Relaxed structures: P63mc GaN(10-10) on Pmc21 ScAlN2(010) [wurtzite (10-10)]

1 cell of GaN(10-10) on 1 of ScAlN2(010), with [1-210] along [100]; the film is strained by +4.4% and −4.8% in the plane and −0.1% along its normal. The learned potential PET-MAD placed the film on the substrate, for up to three pairs of terminations. DFT then relaxed up to 6 Å on each side of the interface, with the rest of the substrate held and the rest of the film rigid, and the same atoms of each slab alone.

The interface (8 Al, 14 Ga, 30 N and 8 Sc atoms), relaxed in r2SCAN+rVV10:
60
Lattice="3.3217 0 0 0 4.9339 0 0 0 53.76" pbc="T T F"
N 3.315 2.862 6.532
Sc 3.316 4.903 6.507
Al 1.654 2.433 7.369
N 1.654 0.511 7.514
N 1.655 2.97 9.184
Al 1.656 4.844 9.303
N 3.317 0.309 10.209
Sc 3.318 2.473 10.256
Sc 0 0.003 12.325
N 0 2.775 12.373
Al 1.661 2.375 13.3
N 1.661 0.497 13.419
N 1.661 2.964 15.071
Al 1.661 4.842 15.19
N 0 0.308 16.117
Sc 0 2.47 16.165
Sc 0 0.003 18.24
N 0 2.775 18.288
Al 1.661 2.375 19.215
N 1.661 0.497 19.334
N 1.661 2.964 20.987
Al 1.661 4.842 21.106
N 0 0.308 22.033
Sc 0 2.47 22.081
Sc 0.007 0.004 24.15
N 0.007 2.779 24.186
Al 1.668 2.379 25.113
N 1.668 0.498 25.238
N 1.669 2.97 26.874
Al 1.669 4.839 27.015
N 0.008 0.319 27.93
Sc 0.008 2.456 27.946
Ga 0.009 4.851 29.875
N 0.009 2.923 29.977
N 1.671 0.458 30.761
Ga 1.67 2.383 30.841
Ga 1.671 4.846 32.639
N 1.671 2.924 32.691
N 0.01 0.457 33.52
Ga 0.01 2.381 33.557
N 0.009 2.926 35.409
Ga 0.01 4.853 35.393
N 1.671 0.459 36.279
Ga 1.67 2.386 36.296
Ga 1.671 4.853 38.145
N 1.67 2.926 38.162
N 0.01 0.459 39.032
Ga 0.009 2.386 39.048
N 0.009 2.926 40.915
Ga 0.01 4.853 40.898
N 1.671 0.459 41.785
Ga 1.67 2.386 41.801
N 1.671 2.935 43.667
Ga 1.672 4.865 43.66
N 0.011 0.455 44.534
Ga 0.01 2.373 44.5
N 0.012 2.951 46.411
Ga 0.013 4.869 46.473
Ga 1.673 2.248 47.025
N 1.673 0.449 47.266

The strained slab of P63mc GaN(10-10) alone (14 Ga and 14 N atoms), relaxed in r2SCAN+rVV10:
28
Lattice="3.3217 0 0 0 4.9339 0 0 0 30.72" pbc="T T F"
N 0.011 2.921 6.706
Ga 0.01 4.721 6.92
N 1.671 0.487 7.548
Ga 1.671 2.406 7.482
N 1.671 2.925 9.428
Ga 1.672 4.84 9.453
N 0.011 0.47 10.291
Ga 0.01 2.399 10.296
N 0.01 2.929 12.172
Ga 0.011 4.856 12.155
N 1.672 0.462 13.042
Ga 1.671 2.389 13.058
N 1.671 2.929 14.925
Ga 1.672 4.856 14.908
N 0.011 0.462 15.795
Ga 0.01 2.389 15.811
N 0.01 2.929 17.677
Ga 0.011 4.856 17.661
N 1.672 0.462 18.548
Ga 1.671 2.389 18.564
N 1.672 2.938 20.429
Ga 1.673 4.868 20.423
N 0.012 0.459 21.297
Ga 0.011 2.376 21.263
N 0.013 2.954 23.173
Ga 0.014 4.872 23.235
Ga 1.674 2.251 23.788
N 1.675 0.453 24.028
